Relaxed structures: Pnma Cr3C2(001) on P63/mmc Mg(10-11)

6 cells of Cr3C2(001) on 5 of Mg(10-11), with [1-10] along [2-1-1-3]; the film is strained by +3.0% and −1.0% in the plane and −0.6% along its normal. The learned potential PET-MAD placed the film on the substrate, for up to three pairs of terminations. DFT then relaxed up to 6 Å on each side of the interface, with the rest of the substrate held and the rest of the film rigid, and the same atoms of each slab alone.

The interface (48 C, 72 Cr and 50 Mg atoms), relaxed in r2SCAN+rVV10:
170
Lattice="1.5709 5.9012 0 -14.1379 5.9012 0 0 0 35.84" pbc="T T F"
Mg -3.138 1.499 7.018
Mg 0.004 1.499 7.018
Mg -10.992 7.4 7.018
Mg -7.85 7.4 7.018
Mg -4.709 7.4 7.018
Mg -9.422 4.687 7.364
Mg -6.28 4.687 7.364
Mg -3.138 4.687 7.364
Mg 0.004 4.687 7.364
Mg -10.992 10.588 7.364
Mg -4.709 2.832 9.401
Mg -1.567 2.832 9.401
Mg -12.563 8.733 9.401
Mg -9.421 8.733 9.401
Mg -6.28 8.733 9.401
Mg 0.001 0.087 9.822
Mg -10.995 5.988 9.822
Mg -7.853 5.988 9.822
Mg -4.711 5.988 9.822
Mg -1.57 5.988 9.822
Mg -9.425 4.136 11.829
Mg -6.284 4.136 11.829
Mg -3.142 4.136 11.829
Mg 0 4.136 11.829
Mg -10.996 10.037 11.829
Mg -1.571 1.394 12.231
Mg -12.567 7.295 12.231
Mg -9.425 7.295 12.231
Mg -6.284 7.295 12.231
Mg -3.142 7.295 12.231
Mg -7.915 5.526 14.217
Mg -1.627 5.444 14.332
Mg -12.593 11.45 14.289
Mg -11.059 5.492 14.44
Mg -4.803 5.433 14.457
Mg -6.231 2.689 14.564
Mg -2.967 2.699 14.582
Mg 0.153 2.751 14.611
Mg -10.87 8.601 14.658
Mg -7.736 8.639 14.697
Mg -7.088 4.66 16.948
Mg -0.25 6.487 16.886
Mg -9.358 6.915 16.881
Mg -4.495 2.728 17.041
Mg -12.128 10.109 16.967
Mg -12.854 7.115 17.088
Mg -1.143 3.483 17.227
Mg -3.338 5.554 17.208
Mg -5.944 7.471 17.209
Mg -8.98 9.948 17.224
Cr -9.019 5.368 19.249
Cr -11.102 7.35 19.223
Cr -6.969 3.394 19.308
Cr 0.871 3.363 19.253
Cr -1.248 5.375 19.254
Cr -3.369 7.334 19.313
Cr -2.439 1.985 19.411
Cr 1.266 5.926 19.381
Cr -8.647 7.938 19.439
Cr -10.763 9.887 19.438
Cr -4.52 3.952 19.479
Cr -6.61 5.905 19.47
C -1.043 3.459 19.678
C -3.139 5.438 19.726
C -10.922 5.476 19.742
C -13.045 7.385 19.673
C -5.256 7.394 19.731
C -7.275 9.414 19.794
C -3.868 2.531 20.704
C -5.963 4.502 20.726
C -8.047 6.487 20.698
C -0.192 6.473 20.66
C -10.126 8.457 20.678
C -12.244 10.414 20.663
Cr -0.424 2.006 20.941
Cr -12.455 5.948 20.941
Cr -2.517 3.969 20.962
Cr -4.617 5.944 20.995
Cr -6.708 7.923 21
Cr -8.798 9.905 20.981
Cr -0.054 4.517 21.305
Cr -9.984 6.512 21.329
Cr -2.149 6.474 21.34
Cr -12.091 8.452 21.312
Cr -5.824 2.541 21.378
Cr -7.907 4.528 21.385
C -1.534 2.915 22.473
C -11.504 4.89 22.494
C -3.631 4.881 22.499
C -13.583 6.858 22.465
C -5.73 6.86 22.513
C -7.836 8.829 22.517
Cr -1.548 0.79 22.737
Cr -9.941 8.672 22.747
Cr -12.031 10.63 22.733
Cr -3.637 2.764 22.757
Cr -5.736 4.741 22.771
Cr -7.843 6.712 22.763
Cr 0.287 2.768 23.272
Cr -1.8 4.734 23.278
Cr -9.672 4.753 23.284
Cr -11.764 6.709 23.274
Cr -3.891 6.707 23.286
Cr -5.996 8.685 23.29
C -5.46 2.926 23.564
C -7.563 4.899 23.565
C 0.299 4.893 23.554
C -9.662 6.865 23.559
C -1.791 6.855 23.557
C -11.753 8.829 23.554
Cr -1.884 2.554 24.691
Cr -3.978 4.521 24.691
Cr -13.927 6.488 24.691
Cr -6.073 6.488 24.691
Cr -8.167 8.455 24.691
Cr -10.262 10.422 24.691
Cr -4.325 2.042 25.069
Cr -6.42 4.009 25.069
Cr -8.514 5.976 25.069
Cr -0.66 5.976 25.069
Cr -10.609 7.943 25.069
Cr -12.703 9.91 25.069
C 0.061 2.532 25.3
C -9.888 4.499 25.3
C -2.033 4.499 25.3
C -11.982 6.466 25.3
C -4.128 6.466 25.3
C -6.222 8.433 25.3
C -2.912 1.452 26.407
C -5.007 3.419 26.407
C -7.101 5.386 26.407
C 0.753 5.386 26.407
C -9.196 7.353 26.407
C -11.29 9.32 26.407
Cr -8.459 3.922 26.64
Cr -0.605 3.922 26.64
Cr -10.554 5.889 26.64
Cr -2.7 5.889 26.64
Cr -12.649 7.856 26.64
Cr -4.794 7.856 26.64
Cr -0.931 1.464 26.872
Cr -3.026 3.431 26.872
Cr -5.12 5.398 26.872
Cr -7.215 7.365 26.872
Cr -9.31 9.332 26.872
Cr -11.404 11.299 26.872
C -7.227 3.139 28.199
C 0.628 3.139 28.199
C -9.321 5.106 28.199
C -1.467 5.106 28.199
C -11.416 7.074 28.199
C -3.561 7.074 28.199
Cr -3.061 1.29 28.403
Cr -5.155 3.257 28.403
Cr -7.25 5.224 28.403
Cr 0.605 5.224 28.403
Cr -9.344 7.191 28.403
Cr -11.439 9.158 28.403
Cr -1.308 3.167 28.784
Cr -11.257 5.134 28.784
Cr -3.402 5.134 28.784
Cr -13.351 7.101 28.784
Cr -5.497 7.101 28.784
Cr -7.591 9.068 28.784
C -1.179 1.199 28.94
C -3.274 3.166 28.94
C -5.368 5.133 28.94
C -7.463 7.1 28.94
C -9.557 9.067 28.94
C -11.652 11.034 28.94

The strained slab of Pnma Cr3C2(001) alone (48 C and 72 Cr atoms), relaxed in r2SCAN+rVV10:
120
Lattice="1.5709 5.9012 0 -14.1379 5.9012 0 0 0 23.04" pbc="T T F"
Cr -6.953 3.469 6.692
Cr 0.901 3.469 6.692
Cr -9.048 5.436 6.692
Cr -1.193 5.436 6.692
Cr -11.142 7.403 6.692
Cr -3.287 7.403 6.693
Cr -2.423 2.006 6.897
Cr -4.518 3.973 6.897
Cr -6.612 5.94 6.897
Cr 1.242 5.94 6.897
Cr -8.707 7.907 6.897
Cr -10.801 9.874 6.897
C -1.031 3.506 7.105
C -10.98 5.473 7.105
C -3.125 5.473 7.105
C -13.074 7.44 7.105
C -5.22 7.44 7.105
C -7.314 9.407 7.105
C -3.859 2.572 8.119
C -5.954 4.539 8.119
C -8.048 6.506 8.119
C -0.194 6.506 8.119
C -10.143 8.473 8.119
C -12.237 10.44 8.119
Cr -0.416 2.056 8.374
Cr -2.51 4.024 8.374
Cr -12.459 5.991 8.374
Cr -4.605 5.99 8.374
Cr -6.699 7.958 8.374
Cr -8.794 9.925 8.374
Cr -5.82 2.578 8.735
Cr -7.914 4.545 8.735
Cr -0.06 4.545 8.735
Cr -10.009 6.512 8.735
Cr -2.155 6.512 8.735
Cr -12.104 8.479 8.735
C -1.545 2.952 9.897
C -11.494 4.919 9.897
C -3.64 4.919 9.897
C -13.589 6.886 9.897
C -5.734 6.886 9.897
C -7.829 8.853 9.897
Cr -1.564 0.822 10.165
Cr -3.659 2.788 10.165
Cr -5.754 4.756 10.165
Cr -7.848 6.723 10.165
Cr -9.942 8.69 10.165
Cr -12.037 10.657 10.165
Cr 0.273 2.794 10.701
Cr -9.676 4.761 10.701
Cr -1.822 4.761 10.701
Cr -11.771 6.728 10.701
Cr -3.916 6.728 10.701
Cr -6.011 8.695 10.701
C -5.473 2.951 10.972
C -7.568 4.918 10.972
C 0.287 4.918 10.972
C -9.662 6.885 10.972
C -1.808 6.885 10.972
C -11.757 8.852 10.972
Cr -1.889 2.581 12.109
Cr -3.984 4.548 12.109
Cr -13.933 6.515 12.109
Cr -6.078 6.515 12.109
Cr -8.173 8.482 12.109
Cr -10.267 10.449 12.109
Cr -4.331 2.069 12.486
Cr -6.425 4.036 12.486
Cr -8.52 6.003 12.486
Cr -0.666 6.003 12.486
Cr -10.615 7.97 12.486
Cr -12.709 9.937 12.486
C 0.055 2.559 12.718
C -9.893 4.526 12.718
C -2.039 4.526 12.718
C -11.988 6.493 12.718
C -4.134 6.493 12.718
C -6.228 8.46 12.718
C -2.918 1.479 13.824
C -5.012 3.446 13.824
C -7.107 5.413 13.824
C 0.748 5.413 13.824
C -9.201 7.38 13.824
C -11.296 9.347 13.824
Cr -8.465 3.949 14.058
Cr -0.611 3.949 14.058
Cr -10.56 5.916 14.058
Cr -2.705 5.916 14.058
Cr -12.654 7.883 14.058
Cr -4.8 7.883 14.058
Cr -0.937 1.491 14.289
Cr -3.032 3.458 14.289
Cr -12.981 5.425 14.289
Cr -5.126 5.425 14.289
Cr -7.221 7.392 14.289
Cr -9.315 9.359 14.289
C -7.232 3.166 15.617
C 0.622 3.166 15.617
C -9.327 5.133 15.617
C -1.472 5.134 15.617
C -11.421 7.101 15.617
C -3.567 7.101 15.617
Cr -3.067 1.317 15.821
Cr -5.161 3.284 15.821
Cr -7.256 5.251 15.821
Cr 0.599 5.251 15.821
Cr -9.35 7.218 15.821
Cr -11.445 9.185 15.821
Cr -1.313 3.194 16.201
Cr -11.262 5.161 16.201
Cr -3.408 5.161 16.201
Cr -13.357 7.128 16.201
Cr -5.502 7.128 16.201
Cr -7.597 9.095 16.201
C -1.185 1.226 16.357
C -3.28 3.193 16.357
C -5.374 5.16 16.357
C -7.469 7.127 16.357
C -9.563 9.094 16.357
C -11.658 11.061 16.357

The interface (48 C, 72 Cr and 50 Mg atoms), relaxed in r2SCAN+rVV10:
170
Lattice="1.5709 5.9012 0 -14.1379 5.9012 0 0 0 35.84" pbc="T T F"
Mg -3.138 1.499 7.127
Mg 0.004 1.499 7.127
Mg -10.992 7.4 7.127
Mg -7.85 7.4 7.127
Mg -4.709 7.4 7.127
Mg -9.422 4.687 7.472
Mg -6.28 4.687 7.472
Mg -3.138 4.687 7.472
Mg 0.004 4.687 7.472
Mg -10.992 10.588 7.472
Mg -4.709 2.832 9.509
Mg -1.567 2.832 9.509
Mg -12.563 8.733 9.509
Mg -9.421 8.733 9.509
Mg -6.28 8.733 9.509
Mg 0.001 0.087 9.93
Mg -10.995 5.988 9.93
Mg -7.853 5.988 9.93
Mg -4.711 5.988 9.93
Mg -1.57 5.988 9.93
Mg -9.425 4.136 11.937
Mg -6.284 4.136 11.937
Mg -3.142 4.136 11.937
Mg 0 4.136 11.937
Mg -10.996 10.037 11.937
Mg -1.571 1.394 12.339
Mg -12.567 7.295 12.339
Mg -9.425 7.295 12.339
Mg -6.284 7.295 12.339
Mg -3.142 7.295 12.339
Mg -1.549 5.355 14.437
Mg -11.003 5.512 14.369
Mg -7.898 5.506 14.368
Mg -12.554 11.301 14.468
Mg -4.755 5.547 14.585
Mg -3.207 2.679 14.657
Mg -6.255 2.821 14.665
Mg -10.892 8.613 14.731
Mg -7.786 8.58 14.748
Mg 0.052 2.666 14.824
Mg -12.786 6.668 16.911
Mg -2.773 6.674 16.912
Mg -5.941 7.507 17.032
Mg -1.837 3.261 17.123
Mg -8.931 10.165 17.051
Mg -9.673 7.328 17.344
Mg -5.097 3.752 17.432
Mg -7.667 5.168 17.35
Mg 0.135 5.707 17.352
Mg -11.85 9.516 17.437
C 0.359 1.399 19.104
C -11.679 5.322 19.075
C -3.828 5.321 19.073
C -8.002 9.257 19.128
Cr 0.24 3.375 19.232
Cr -1.859 5.346 19.24
C -5.902 7.306 19.219
Cr -7.591 3.362 19.278
C -1.72 3.373 19.256
Cr -9.686 5.341 19.286
Cr -11.792 7.312 19.266
Cr -3.946 7.313 19.259
Cr -5.715 5.407 19.628
Cr -7.804 7.368 19.631
Cr -9.893 9.341 19.616
Cr -12.004 11.322 19.61
Cr -1.522 1.472 19.653
Cr -3.61 3.438 19.664
C -5.665 3.33 19.931
C -7.762 5.293 19.931
C 0.072 5.315 19.915
C -9.872 7.263 19.923
C -11.981 9.232 19.924
C -2.032 7.25 19.965
Cr -1.49 3.615 21.225
Cr -11.447 5.575 21.181
Cr -3.591 5.586 21.191
Cr -13.531 7.542 21.189
Cr -5.684 7.536 21.221
Cr -7.786 9.511 21.2
Cr -4.819 2.154 21.442
Cr -6.906 4.118 21.436
Cr 0.944 4.123 21.417
Cr -9.004 6.09 21.439
Cr -1.151 6.083 21.436
Cr -11.098 8.059 21.427
C -1.344 1.659 21.688
C -3.444 3.636 21.696
C -13.394 5.596 21.679
C -5.535 5.59 21.693
C -7.635 7.563 21.691
C -9.73 9.531 21.683
C -6.257 2.716 22.773
C -8.351 4.68 22.765
C -0.488 4.685 22.772
C -10.447 6.649 22.762
C -2.59 6.649 22.773
C -12.539 8.621 22.762
Cr -2.783 2.228 23.003
Cr -4.88 4.193 23
Cr -6.977 6.158 23
Cr 0.883 6.162 22.995
Cr -9.072 8.128 22.996
Cr -11.165 10.097 22.992
Cr -0.352 2.725 23.36
Cr -10.309 4.695 23.361
Cr -2.451 4.696 23.365
Cr -12.398 6.664 23.356
Cr -4.543 6.658 23.368
Cr -6.643 8.628 23.366
C -1.847 1.127 24.525
C -3.941 3.094 24.525
C -6.036 5.061 24.525
C -8.13 7.028 24.525
C -10.225 8.995 24.525
C -12.319 10.962 24.525
Cr -6.05 2.939 24.777
Cr -8.144 4.906 24.777
Cr -0.29 4.906 24.777
Cr -10.239 6.873 24.777
Cr -2.384 6.873 24.777
Cr -12.333 8.84 24.777
Cr -0.016 0.983 25.311
Cr -2.11 2.95 25.311
Cr -4.205 4.917 25.311
Cr -6.299 6.884 25.311
Cr -8.394 8.851 25.311
Cr -10.488 10.818 25.311
C -0.013 3.095 25.569
C -9.961 5.062 25.569
C -2.107 5.062 25.569
C -12.056 7.029 25.569
C -4.202 7.029 25.569
C -6.296 8.996 25.569
Cr -4.29 2.72 26.74
Cr -6.384 4.687 26.74
Cr -8.479 6.654 26.74
Cr -0.624 6.655 26.74
Cr -10.573 8.621 26.74
Cr -12.668 10.589 26.74
Cr -8.826 4.176 27.137
Cr -0.972 4.176 27.137
Cr -10.921 6.143 27.137
Cr -3.066 6.143 27.137
Cr -13.015 8.111 27.137
Cr -5.161 8.111 27.137
C -0.222 0.757 27.357
C -2.317 2.724 27.357
C -4.411 4.691 27.357
C -6.505 6.658 27.357
C -8.6 8.625 27.357
C -10.694 10.592 27.357
C -7.345 3.656 28.363
C 0.509 3.656 28.363
C -9.44 5.623 28.363
C -1.585 5.623 28.363
C -11.534 7.59 28.363
C -3.68 7.59 28.363
Cr -0.894 2.143 28.604
Cr -2.988 4.111 28.604
Cr -12.937 6.077 28.604
Cr -5.083 6.078 28.604
Cr -7.177 8.045 28.604
Cr -9.272 10.012 28.604
Cr -3.322 1.649 28.79
Cr -5.417 3.616 28.79
Cr -7.511 5.583 28.79
Cr 0.343 5.583 28.79
Cr -9.606 7.55 28.79
Cr -11.7 9.517 28.79

The strained slab of Pnma Cr3C2(001) alone (48 C and 72 Cr atoms), relaxed in r2SCAN+rVV10:
120
Lattice="1.5709 5.9012 0 -14.1379 5.9012 0 0 0 23.04" pbc="T T F"
C -1.68 3.42 6.747
C -11.629 5.387 6.747
C -3.774 5.387 6.747
C -13.723 7.354 6.747
C -5.869 7.354 6.747
C -7.963 9.321 6.747
Cr -7.578 3.409 6.87
Cr 0.276 3.409 6.87
Cr -9.672 5.376 6.87
Cr -1.818 5.376 6.87
Cr -11.767 7.343 6.87
Cr -3.913 7.343 6.87
Cr -1.48 1.53 7.224
Cr -3.574 3.497 7.224
Cr -5.669 5.464 7.224
Cr -7.763 7.431 7.224
Cr -9.858 9.398 7.224
Cr -11.952 11.365 7.224
C -5.627 3.397 7.437
C -7.722 5.364 7.437
C 0.132 5.364 7.437
C -9.816 7.332 7.437
C -1.962 7.332 7.437
C -11.911 9.299 7.437
Cr -1.48 3.632 8.787
Cr -11.429 5.599 8.787
Cr -3.575 5.599 8.787
Cr -13.524 7.567 8.787
Cr -5.669 7.567 8.787
Cr -7.764 9.534 8.787
Cr -4.805 2.174 8.988
Cr -6.9 4.141 8.988
Cr 0.955 4.141 8.988
Cr -8.994 6.108 8.988
Cr -1.14 6.108 8.988
Cr -11.088 8.075 8.988
C -1.343 1.675 9.245
C -3.438 3.642 9.245
C -13.387 5.609 9.245
C -5.532 5.609 9.245
C -7.627 7.576 9.245
C -9.721 9.543 9.245
C -6.235 2.747 10.327
C -8.329 4.714 10.327
C -0.475 4.714 10.327
C -10.424 6.681 10.327
C -2.569 6.681 10.327
C -12.518 8.649 10.327
Cr -0.672 0.289 10.556
Cr -2.766 2.256 10.556
Cr -4.861 4.223 10.556
Cr -6.955 6.19 10.556
Cr -9.05 8.157 10.556
Cr -11.144 10.124 10.556
Cr -0.334 2.759 10.945
Cr -10.283 4.726 10.945
Cr -2.428 4.726 10.945
Cr -12.377 6.693 10.945
Cr -4.523 6.693 10.945
Cr -6.617 8.66 10.945
C -1.818 1.167 12.089
C -3.912 3.134 12.089
C -6.007 5.101 12.089
C -8.101 7.068 12.089
C -10.196 9.035 12.089
C -12.29 11.002 12.089
Cr -6.02 2.978 12.341
Cr -8.115 4.946 12.341
Cr -0.26 4.946 12.341
Cr -10.209 6.912 12.341
Cr -2.355 6.912 12.341
Cr -12.304 8.88 12.341
Cr 0.014 1.022 12.874
Cr -2.081 2.99 12.874
Cr -4.176 4.957 12.874
Cr -6.27 6.924 12.874
Cr -8.364 8.891 12.874
Cr -10.459 10.858 12.874
C 0.017 3.134 13.132
C -9.932 5.101 13.132
C -2.078 5.101 13.132
C -12.027 7.068 13.132
C -4.172 7.068 13.132
C -6.267 9.036 13.132
Cr -4.261 2.76 14.303
Cr -6.355 4.727 14.303
Cr -8.45 6.694 14.303
Cr -0.595 6.694 14.303
Cr -10.544 8.661 14.303
Cr -12.639 10.628 14.303
Cr -8.797 4.216 14.7
Cr -0.943 4.216 14.7
Cr -10.892 6.183 14.7
Cr -3.037 6.183 14.7
Cr -12.986 8.15 14.7
Cr -5.132 8.15 14.7
C -0.193 0.796 14.92
C -2.287 2.763 14.92
C -4.382 4.731 14.92
C -6.476 6.697 14.92
C -8.571 8.665 14.92
C -10.665 10.632 14.92
C -7.316 3.696 15.927
C 0.538 3.696 15.927
C -9.411 5.663 15.927
C -1.556 5.663 15.927
C -11.505 7.63 15.927
C -3.651 7.63 15.927
Cr -0.865 2.183 16.168
Cr -2.959 4.15 16.168
Cr -12.908 6.117 16.168
Cr -5.054 6.117 16.168
Cr -7.148 8.084 16.168
Cr -9.243 10.052 16.168
Cr -3.293 1.688 16.354
Cr -5.388 3.655 16.354
Cr -7.482 5.622 16.354
Cr 0.372 5.622 16.354
Cr -9.577 7.59 16.354
Cr -11.671 9.557 16.354
